Relaxed structures: amorphous Be0.5Zr0.5O0.91N0.39 on 4H-SiC

The learned potential PET-MAD made the insulator by melting and quenching. DFT then relaxed each cell, the stacks only partly.

A cell of the glass alone (Be26N20O48Zr26), relaxed in r2SCAN:
120
Lattice="11.0916 0.0401 0.0298 0.0401 11.1469 0.0135 0.0298 0.0135 11.1534" pbc="T T T"
O 1.595 8.364 0.317
O 7.09 8.963 0.52
O 0.333 5.474 0.573
N 0.934 0.056 0.74
O 0.855 2.756 0.685
Be 4.654 7.607 0.797
O 10.135 8.56 0.807
O 4.425 9.151 0.795
O 4.348 0.8 0.938
O 7.151 1.087 0.874
Zr 5.681 2.725 1.049
Zr 2.09 4.328 1.214
Zr 2.487 9.928 1.345
Zr 5.92 10.501 1.285
N 8.247 6.403 1.44
O 3.785 3.2 1.698
Zr 0.517 7.227 1.653
Be 0.515 1.483 1.78
O 7.324 3.777 1.803
Zr 8.432 8.387 1.935
O 4.444 6.94 2.153
O 10.09 1.235 2.306
Zr 8.342 2.116 2.648
O 1.96 5.903 2.569
N 1.4 8.857 2.944
O 1.475 1.973 3.006
Be 3.126 6.779 2.99
O 6.929 9.817 3.037
Zr 3.551 1.62 3.112
Zr 8.027 5.354 3.144
O 3.361 10.686 3.117
N 5.816 1.878 3.186
O 10.236 7.297 3.243
Be 5.015 6.279 3.399
O 9.596 9.734 3.384
Be 9.977 0.185 3.537
O 9.094 3.68 3.716
Be 10.976 8.738 3.73
O 6.108 5.348 3.825
O 7.627 7.481 3.759
Be 8.198 10.295 4.058
N 8.316 0.776 4.281
Be 6.636 0.988 4.313
Be 6.713 8.698 4.349
Be 5.372 2.987 4.356
O 3.849 3.311 4.382
O 3.782 6.337 4.351
O 0.128 0.2 4.513
Be 1.048 1.556 4.482
Zr 1.936 10.104 4.614
O 0.619 4.421 4.683
O 2.583 1.041 5.036
Zr 2.458 4.725 5.125
Zr 9.214 7.664 5.202
O 5.417 8.582 5.219
Be 6.043 4.993 5.328
O 7.853 9.382 5.329
N 0.137 8.518 5.414
O 6.238 3.498 5.494
O 8.69 5.681 5.507
O 5.949 0.559 5.566
Zr 10.06 3.831 5.752
Be 1.55 7.776 5.94
Be 8.61 0.988 5.974
O 0.351 2.071 5.984
N 2.791 8.951 6.034
Be 10.932 0.571 6.195
Zr 4.123 7.346 6.346
N 2.196 6.383 6.426
O 5.552 5.8 6.533
N 8.585 2.483 6.572
Zr 5.419 10.2 6.591
Be 7.154 3.203 6.655
Be 8.203 9.619 6.881
O 1.168 10.951 6.945
Zr 2.325 1.68 7.009
N 9.448 10.996 6.955
N 2.508 3.788 7.059
N 9.073 8.018 7.215
Zr 10.735 9.392 7.358
N 10.067 4.608 7.63
Be 1.863 5.295 7.557
N 3.926 0.241 7.668
Be 5.59 4.83 7.72
O 6.925 9.744 7.822
Zr 8.524 5.888 7.871
N 6.94 4.031 8.092
N 4.5 8.461 8.141
Zr 2.766 9.599 8.161
Be 3.216 3.666 8.549
Zr 8.805 2.885 8.649
N 1.006 8.631 8.748
O 4.524 4.523 8.834
O 1.306 5.696 8.909
Be 0.621 7.078 8.932
Be 9.366 11.106 8.863
Be 9.045 8.039 9.053
N 2.733 2.24 9.231
O 10.198 6.888 9.333
N 7.575 7.25 9.333
O 10.91 0.204 9.36
O 8.297 1.034 9.421
O 9.431 9.523 9.376
O 10.73 2.846 9.516
Be 5.884 3.65 9.456
Zr 6.134 8.667 9.555
Zr 4.185 0.795 9.669
N 8.701 4.665 9.947
Zr 10.758 4.862 9.93
O 5.851 2.158 10.042
O 2.742 10.61 10.052
O 6.027 10.763 10.226
Be 7.019 0.909 10.316
Zr 1.035 1.483 10.277
Be 4.515 5.41 10.397
Zr 0.133 9.606 10.53
O 5.23 6.923 10.669
O 5.783 4.455 10.909
Zr 7.36 5.85 10.897
O 3.138 5.139 11.018

A cell of the glass alone (Be26N20O48Zr26), relaxed in r2SCAN:
120
Lattice="11.1448 0.0394 0.0357 0.0394 10.8312 -0.0275 0.0357 -0.0275 11.177" pbc="T T T"
O 10.578 8.228 0.11
Zr 7.329 9.832 0.111
O 4.87 1.787 0.239
Zr 2.467 4.025 0.424
Be 0.462 9.471 0.387
Be 4.603 9.468 0.429
O 0.7 3.14 0.626
O 3.358 10.442 0.595
O 8.442 0.566 0.942
O 4.445 8.013 0.926
Be 4.41 6.386 1.025
Zr 8.919 7.108 1.052
N 0.062 0.104 1.189
Zr 1.094 6.773 1.175
N 10.425 5.771 1.314
O 1.529 8.731 1.3
Be 4.283 0.594 1.419
O 5.746 10.475 1.423
Be 5.245 2.642 1.5
N 2.847 5.763 1.635
Be 9.759 0.369 1.818
O 4.159 3.626 1.797
N 8.038 8.994 1.957
Be 4.761 7.948 2.447
Zr 1.892 10.518 2.384
O 6.397 2.315 2.513
O 5.196 6.45 2.553
Zr 7.163 0.437 2.769
N 3.531 0.962 2.933
Be 10.374 5.669 2.94
O 9.152 0.771 3.185
Zr 3.81 4.908 3.308
O 0.573 6.488 3.304
O 9.041 6.607 3.332
O 6.828 4.88 3.559
Be 6.285 6.339 3.677
Be 6.477 3.33 3.786
O 4.654 8.712 3.76
O 0.643 0.82 3.914
N 10.24 4.213 3.879
Zr 8.587 8.526 4.005
N 1.946 9.089 3.962
Be 0.73 7.859 4.184
O 2.343 3.85 4.288
Zr 10.15 2.133 4.409
Be 6.04 8.869 4.375
O 6.934 10.182 4.383
O 5.016 3.398 4.54
Zr 3.529 1.918 4.722
N 6.869 7.502 4.688
O 7.891 2.835 4.78
Zr 8.406 4.976 4.806
N 10.573 8.911 4.801
Zr 0.7 4.895 5.122
O 4.197 6 5.12
Zr 3.195 7.975 5.193
Zr 1.103 10.295 5.404
N 1.355 6.982 5.632
O 9.358 0.653 5.869
O 0.119 2.922 5.866
O 2.117 1.165 6.069
Be 9.697 9.935 6.089
O 4.891 0.934 6.217
O 9.996 5.659 6.205
O 8.625 8.774 6.258
Zr 7.463 1.433 6.43
Zr 5.059 4.714 6.515
N 7.09 5.371 6.482
Zr 10.714 7.63 6.592
N 2.993 9.426 6.583
O 3.594 3.108 6.949
Zr 7.246 7.357 6.986
O 6.097 2.968 7.117
O 1.418 4.666 7.22
Zr 1.444 2.611 7.329
N 11.088 9.808 7.319
Be 4.758 2.163 7.379
O 5.472 8.329 7.585
Zr 4.852 10.331 7.681
O 6.938 10.767 7.709
Be 9.573 5.521 7.787
N 8.303 2.196 8.077
Be 10.496 0.324 8.202
N 9.133 7.087 8.229
Be 7.049 3.249 8.342
O 4.341 5.544 8.274
Zr 1.88 9.139 8.335
N 0.069 1.687 8.54
N 0.589 7.458 8.466
O 9.979 4.391 8.716
Zr 1.948 5.936 8.725
Be 7.941 0.64 8.782
Be 9.719 2.741 8.824
O 4.807 1.518 8.895
O 6.748 6.559 9.032
O 3.413 10.275 9.09
O 9.338 10.595 9.137
O 3.06 7.618 9.214
Zr 10.098 8.65 9.339
O 6.334 3.949 9.535
Be 4.826 4.611 9.59
Be 8.185 6.821 9.598
Zr 5.014 7.46 9.557
O 3.6 3.694 9.936
Be 3.761 2.126 10.016
Be 5.775 1.524 10.137
O 1.044 10.031 10.086
O 7.179 0.94 10.188
Be 6.863 5.271 10.189
O 5.592 9.314 10.264
O 2.377 1.524 10.39
O 8.244 8.257 10.392
Be 2.68 10.779 10.392
N 1.271 5.413 10.546
N 9.587 2.546 10.622
Zr 0.284 1.415 10.722
Zr 10.238 4.505 10.816
O 5.11 5.773 10.832
N 8.328 5.674 10.855
Be 8.408 1.589 10.978

A cell of the glass alone (Be26N20O48Zr26), relaxed in r2SCAN:
120
Lattice="11.0799 -0.0571 0.0576 -0.0571 11.0678 -0.2089 0.0576 -0.2089 11.0191" pbc="T T T"
O 1.998 9.787 -0.1
N 8.833 0.987 0.11
Zr 3.32 8.121 0.261
Be 6.811 8.177 0.337
O 10.533 10.059 0.336
Be 10.465 1.836 0.402
O 4.501 6.452 0.463
Be 10.292 8.577 0.596
Be 5.996 5.738 0.7
O 5.609 0.377 0.791
Be 5.351 9.916 0.85
O 2.702 4.049 0.948
Zr 0.687 4.222 0.939
Be 3.56 2.706 1.106
Be 2.391 10.609 1.134
O 2.799 1.184 1.252
O 7.406 2.652 1.434
N 7.087 6.93 1.362
O 6.809 9.492 1.51
O 3.839 9.873 1.598
O 0.239 2.291 1.701
Zr 7.633 0.437 1.842
N 2.275 7.097 1.779
Be 10.601 10.493 1.852
O 5.593 4.848 1.959
Zr 3.593 5.459 2.035
O 10.488 5.391 2.115
N 10.137 8.153 2.178
Be 1.466 1.353 2.268
O 1.027 10.795 2.273
Zr 8.628 6.493 2.507
Be 6.658 8.225 2.526
O 4.298 2.789 2.668
N 9.223 10.743 2.758
Zr 4.335 0.682 2.894
Zr 6.323 3.32 3.008
O 1.419 4.38 3.045
Zr 0.694 7.373 3.029
Be 9.034 9.133 3.008
N 6.31 1.118 3.379
O 5.311 8.228 3.395
O 8.347 4.672 3.547
N 2.387 1.431 3.799
N 7.967 8.1 3.797
Zr 10.617 4.341 4.012
O 3.677 5.119 4.104
Be 4.178 8.91 4.176
O 3.97 10.458 4.315
Be 9.462 0.403 4.414
O 1.417 8.796 4.397
Zr 2.646 3.321 4.471
O 6.167 5.763 4.591
Zr 1.45 -0.09 4.706
N 10.754 6.26 4.752
Be 6.805 1.391 4.945
O 10.823 0.807 5.062
Be 4.778 5.374 5.076
Zr 6.345 7.718 5.114
N 6.511 3.085 5.24
O 8.286 0.917 5.268
O 9.413 3.626 5.62
N 0.961 3.697 5.556
Zr 7.692 4.678 5.617
N 4.029 8.288 5.769
Be 2.256 8.635 5.808
Zr 9.566 7.669 5.906
O 9.334 9.622 6.035
O 3.795 2.597 6.215
O 7.851 6.736 6.279
O 5.994 0.682 6.365
O 2.281 10.266 6.419
Zr 4.421 10.252 6.485
O 4.585 5.365 6.555
O 6.445 9.186 6.6
Zr 0.642 5.435 6.684
Zr 7.924 10.863 6.747
O 1.671 7.552 6.825
Zr 10.474 2.282 6.851
Zr 5.702 2.658 7.154
O 1.146 1.451 7.277
Zr 3.426 6.759 7.584
N 10.305 6.829 7.611
O 6.89 4.496 7.684
Zr 2.601 2.914 7.854
Be 5.432 5.196 7.863
Be 1.726 0.04 7.961
N 2.201 5.109 7.972
N 9.26 1.113 8.073
N 10.699 4.11 8.112
Be 9.715 5.464 8.274
O 5.415 6.757 8.395
O 4.587 3.828 8.538
O 4.914 10.06 8.476
N 0.503 9.939 8.634
O 7.987 9.868 8.618
Zr 0.647 7.969 8.82
Zr 6.342 8.553 8.755
N 2.998 0.979 8.915
N 6.374 1.884 9.1
Be 1.104 4.509 9.163
Be 7.349 4.932 9.217
Zr 9.67 10.791 9.308
O 2.667 7.53 9.364
N 8.83 5.29 9.573
O 1.637 3.107 9.714
Be 1.76 1.587 9.892
Be 5.312 3.437 9.918
Be 10.162 4.388 9.923
Zr 4.833 0.768 9.966
Be 8.917 6.842 10.017
O 7.666 7.75 10.031
O 10.266 7.585 10.312
Be 0.813 10.327 10.349
O 0.508 0.866 10.442
O 6.442 4.46 10.392
O 0.434 5.234 10.358
Zr 7.998 2.485 10.492
O 5.39 8.628 10.691
O 4.576 2.528 10.923
O 10.027 3.12 10.87

A cell of the glass alone (Be26N20O48Zr26), relaxed in r2SCAN:
120
Lattice="11.0727 0.1381 -0.1254 0.1381 11.2943 0.2562 -0.1254 0.2562 11.151" pbc="T T T"
Zr 10.286 1.332 -0.072
O 8.242 0.781 0.14
Be 2.088 3.155 0.174
N 6.958 3.491 0.483
O 1.477 8.725 0.524
Be 0.181 9.594 0.486
Zr 4.077 0.443 0.678
Zr 11.025 4.723 0.829
N 9.117 5.647 0.799
Zr 8.541 10.138 0.757
Be 7.448 5.061 0.969
O 10.411 2.855 1.148
N 7.159 8.634 1.286
N 10.596 10.818 1.304
O 4.752 7.407 1.44
O 1.929 3.96 1.511
O 4.322 9.842 1.52
O 5.421 1.723 1.805
N 4.454 4.683 1.827
Be 2.868 5.159 1.849
Be 6.693 2.662 1.866
Be 5.515 8.748 1.854
Zr 2.792 8.315 1.95
N 2.759 1.235 2.1
Be 5.281 6.132 2.22
O 6.896 5.735 2.313
N 2.314 6.453 2.736
Zr 3.981 2.739 2.837
Zr 8.982 6.414 2.763
O 10.917 5.271 2.918
O 10.538 7.827 2.914
N 8.302 10.506 2.94
Be 7.426 9.099 2.955
O 1.634 9.475 3.107
Zr 10.471 9.939 3.224
N 7.321 2.78 3.39
Be 0.686 6.577 3.438
O 5.817 9.023 3.42
Be 8.788 3.43 3.82
Zr 7.111 0.652 3.949
Zr 2.245 11.304 3.893
Be 0.179 3.899 4.105
O 8.55 4.981 4.113
O 5.316 6.498 4.054
O 7.923 7.909 4.074
Zr 6.484 4.702 4.173
O 5.036 1.453 4.31
Be 6.289 7.802 4.333
N 10.168 2.891 4.456
Be 5.158 9.87 4.517
Be 10.119 1.266 4.596
Zr 2.947 5.54 4.635
N 4.438 3.96 4.72
O 3.713 10.212 4.744
N 0.298 11.242 4.681
O 1.601 3.922 4.791
O 1.064 6.549 5.024
O 8.698 0.668 5.17
O 2.639 1.289 5.183
Be 4.799 2.556 5.309
O 9.947 9.454 5.264
Be 8.853 8.322 5.447
N 6.145 10.673 5.552
Be 5.369 6.582 5.759
Be 0.219 9.991 5.789
O 5.949 8.037 5.926
Be 9.84 3.106 6.034
O 9.408 7.007 6.154
Be 6.669 9.351 6.245
N 6.463 5.345 6.271
N 3.862 6.248 6.347
Be 9.078 10.638 6.298
Zr 4.401 11.473 6.394
Zr 1.626 2.499 6.483
O 1.122 9.1 6.59
O 8.114 9.349 6.708
O 4.835 2.225 6.785
O 9.044 4.184 6.838
Zr 0.427 7.049 6.84
N 10.789 2.302 7.145
Zr 4.75 4.42 7.272
Zr 8.139 5.964 7.307
O 3.61 9.588 7.447
N 2.808 3.634 7.747
Be 2.055 9.598 7.693
O 9.792 10.958 7.711
O 2.305 0.944 7.766
O 0.427 5.139 7.813
Be 10.467 0.903 8.001
Zr 3.889 7.456 7.999
N 1.967 7.167 8.402
O 10.406 7.954 8.388
O 5.007 11.391 8.398
Zr 10.247 3.82 8.519
Zr 8.916 9.294 8.693
Be 4.454 10.035 8.715
O 7.649 7.607 8.805
Zr 3.882 1.88 8.889
O 5.671 3.465 8.976
N 4.242 5.745 9.117
O 1.605 9.866 9.13
Zr 2.133 5.039 9.156
O 8.818 5.246 9.162
Be 1.748 11.446 9.445
O 9.027 2.493 9.51
O 4.826 8.776 9.522
O 0.113 0.705 9.553
Zr 0.793 8.049 9.898
O 7.526 9.932 10.022
O 2.774 0.608 10.211
Zr 7.044 2.423 10.16
O 0.631 3.622 10.314
O 5.358 1.285 10.41
Be 8.313 5.93 10.426
N 3.307 3.439 10.497
Zr 6.451 8.189 10.536
O 10.055 9.357 10.554
Zr 4.93 4.634 10.821
O 0.92 6.187 10.771
O 6.737 6.16 10.793

A cell of the glass alone (Be26N20O48Zr26), relaxed in r2SCAN:
120
Lattice="10.7383 0.0998 -0.2332 0.0998 10.8569 0.1158 -0.2332 0.1158 11.2078" pbc="T T T"
N 3.81 9.687 0.246
O 0.679 7.55 0.285
Zr 7.696 1.939 0.376
Zr 0.199 0.478 0.571
O 3.332 7.157 0.558
N 8.77 10.616 0.676
O 6.578 7.177 0.926
Be 7.175 10.009 0.858
Zr 8.168 5.717 1.007
Be 4.216 8.306 0.966
O 2.366 1.244 1.104
O 7.176 3.767 1.078
Zr 9.956 8.609 1.11
O 9.909 2.146 1.181
O 4.435 4.89 1.433
O 9.957 4.513 1.582
O 1.959 5.088 1.629
Zr 3.068 3.248 2.038
O 4.988 2.124 2.063
N 1.033 9.93 2.082
Zr 3.04 10.375 2.116
N 9.296 7.078 2.161
N 6.699 9.965 2.339
Be 8.354 10.619 2.436
Be 10.433 3.028 2.473
O 4.271 8.364 2.54
Zr 3.336 6.311 2.702
O 7.948 1.224 2.826
Zr 5.874 4.103 2.771
Zr 6.375 7.954 2.829
O 1.272 3.001 2.984
Zr 10.656 5.794 3.036
O 7.541 5.329 3.084
O 9.503 9.74 3.133
Zr 5.887 0.907 3.437
O 1.458 6.957 3.468
O 5.348 6.139 3.602
Be 0.287 10.127 3.572
O 3.772 0.135 3.73
N 3.61 4.203 3.834
O 9.692 2.985 3.892
Be 8.78 1.727 4.066
Be 8.959 8.822 4.31
N 6.233 2.688 4.351
Be 1.99 3.62 4.384
N 7.51 8.086 4.547
Be 4.43 5.44 4.84
O 1.154 4.878 4.933
N 9.572 5.872 4.926
O 0.799 10.799 4.86
Be 1.844 6.344 5.006
O 3.396 6.606 4.99
Be 4.29 10.153 5.079
Zr 7.505 6.003 5.164
O 9.035 0.796 5.309
O 5.801 10.436 5.328
Be 1.558 0.982 5.468
O 1.558 2.551 5.53
O 9.952 8.934 5.468
Zr 10.222 3.886 5.682
Be 6.782 9.05 5.735
Be 10.373 10.473 5.687
O 5.532 5.212 5.999
O 8.033 4.028 6.122
O 3.544 9.248 6.075
Be 3.055 7.69 6.159
Zr 5.983 3.114 6.306
O 1.53 7.232 6.302
Zr 10.362 7.184 6.441
O 2.395 0.757 6.826
Be 2.523 2.487 6.835
O 6.049 7.994 6.757
O 7.581 9.895 6.867
O 4.048 2.885 7.056
Be 6.199 10.835 7.072
Be 4.736 8.704 7.222
Zr 8.615 0.911 7.297
O 9.726 2.682 7.426
N 7.887 6.338 7.443
Be 3.319 10.293 7.407
O 10.664 10.741 7.365
N 6.684 1.524 7.482
O 10.576 5.171 7.462
O 3.851 7.372 7.571
Zr 5.59 6.109 7.982
N 4.964 10.186 7.99
O 1.761 3.027 8.147
Zr 8.317 4.399 8.242
N 9.923 8.144 8.226
Zr 7.757 8.331 8.249
N 6.231 4.009 8.497
Be 2.972 6.586 8.511
Be 0.858 4.221 8.597
Zr 1.233 0.834 8.669
Be 10.172 9.768 8.658
O 2.547 9.882 8.773
Be 6.771 2.35 9.003
O 8.68 10.349 9.03
Zr 4.161 3.316 9.074
N 3.782 5.295 9.083
O 1.832 7.075 9.391
O 6.211 7.421 9.408
O 3.119 1.358 9.653
Zr 10.238 6.795 9.753
N 8.341 2.629 9.89
Zr 4.734 10.766 9.879
N 0.712 4.798 10.138
O 5.791 1.73 10.164
N 0.406 10.257 10.231
N 8.772 5.33 10.262
O 0.684 2.031 10.408
Zr 1.944 8.843 10.431
Be 8.229 9.899 10.439
N 8.511 8.164 10.632
O 6.457 9.715 10.672
Be 2.289 2.061 10.849
Be 6.777 8.015 10.755
Zr 10.034 3.781 10.861
Zr 2.541 5.468 10.896
O 3.037 3.423 11.011

A cell of the glass alone (Be26N20O48Zr26), relaxed in r2SCAN:
120
Lattice="10.7774 -0.3027 0.0953 -0.3027 11.137 0.2905 0.0953 0.2905 11.1312" pbc="T T T"
O 4.694 1.232 0.345
O 4.662 7.316 0.436
Zr 7.212 9.522 0.485
Be 8.82 0.936 0.639
O 2.915 4.954 0.561
O 0.637 3.603 0.723
O 9.844 7.809 0.764
Zr 4.845 5.35 0.994
Be 1.784 2.347 1.096
N 6.034 3.553 1.088
Zr 0.977 9.063 1.141
N 5.343 9.691 1.458
O 2.71 10.106 1.543
Be 7.675 6.876 1.632
O 8.56 10.586 1.623
N 8.969 2.224 1.687
N 0.992 6.767 1.659
O 0.685 1.297 1.757
Be 10.173 6.648 1.802
Be 10.549 2.476 1.973
Zr 7.959 3.927 1.968
O 2.821 2.825 2.243
Zr 4.933 2.146 2.261
Zr 1.615 4.922 2.282
O 6.47 6.012 2.304
O 7.418 8.333 2.277
O 8.874 6.046 2.386
Be 3.984 10.196 2.53
Zr 5.283 7.894 2.611
O 3.945 6.09 2.814
Be 8.445 1.462 3.059
O 0.112 3.647 3.128
O 4.667 0.309 3.227
N 6.84 1.89 3.245
O -0.048 9.662 3.32
O 3.806 8.892 3.495
Zr 8.533 9.67 3.475
Zr 0.753 0.55 3.683
Be 2.724 3.07 3.95
Be 6.157 0.435 3.981
N 9.437 0.399 4.068
O 8.251 4.181 4.13
N 4.351 3.02 4.325
N 2.078 4.676 4.31
Zr 7.727 6.322 4.321
Be 0.775 3.686 4.548
O 6.069 7.648 4.516
O 6.75 10.2 4.516
Zr 4.037 5.197 4.637
Be 2.776 9.11 4.574
N 8.947 7.961 4.728
Be 10.43 8.581 4.784
N 1.677 2.04 4.985
N 2.089 10.529 4.992
Zr 6.509 2.983 5.078
Zr 3.717 0.908 5.186
O 6.054 5.117 5.203
Be 5.932 9.028 5.249
Be 9.107 3.454 5.309
N 5.923 0.952 5.551
O 2.202 7.974 5.555
O 10.567 3.631 5.848
Zr 8.063 0.384 5.956
Be 1.876 6.428 5.991
N 8.21 2.377 6.061
O -0.061 9.308 6.133
O 8.053 6.069 6.341
O 4.828 9.262 6.261
Be 1.497 9.463 6.254
N 3.387 5.917 6.493
Be 6.567 5.607 6.74
O 0.593 6.215 6.924
Zr 0.691 2.043 7.006
Be 0.153 4.731 7.034
Zr 8.949 7.865 6.969
Be 5.606 0.587 7.083
O 4.038 0.784 7.216
Zr 3.724 7.941 7.164
O 7.691 9.345 7.252
N 9.943 0.478 7.491
O 6.145 4.208 7.493
O 5.649 6.775 7.582
O 2.312 9.479 7.658
N 6.962 0.417 7.957
O 1.691 0.695 8.173
O 0.278 3.675 8.195
Zr 4.297 5.039 8.225
Be 0.385 6.934 8.299
Be 2.743 10.883 8.257
O 3.268 3.401 8.545
Be 6.911 3.426 8.563
N 10.355 8.042 8.686
Be 7.092 9.986 8.659
O 7.991 6.925 8.78
Zr 8.528 1.186 8.943
O 3.479 6.885 9.045
Zr -0.189 10.375 8.983
O 8.368 3.242 9.093
O 5.906 2.712 9.641
Zr 6.154 7.223 9.566
Zr 3.639 1.8 9.676
N 0.331 6.038 9.689
O 5.962 9.308 9.747
O 3.519 10.954 9.681
O 8.486 10.129 9.762
N 5.498 5.341 10.082
Zr 10.235 3.772 10.269
Zr 9.351 6.97 10.272
O 10.086 1.569 10.558
Be 6.02 3.949 10.604
Zr 2.046 6.731 10.654
N 2.152 8.705 10.743
Be 6.181 1.667 10.798
O 2.068 1.94 10.823
O 7.503 0.925 10.89
O 0.305 10.776 10.933
Be 0.651 1.159 11.062
Zr 4.002 9.608 11.066
O 8.908 4.99 11.215
O 7.498 7.538 11.222
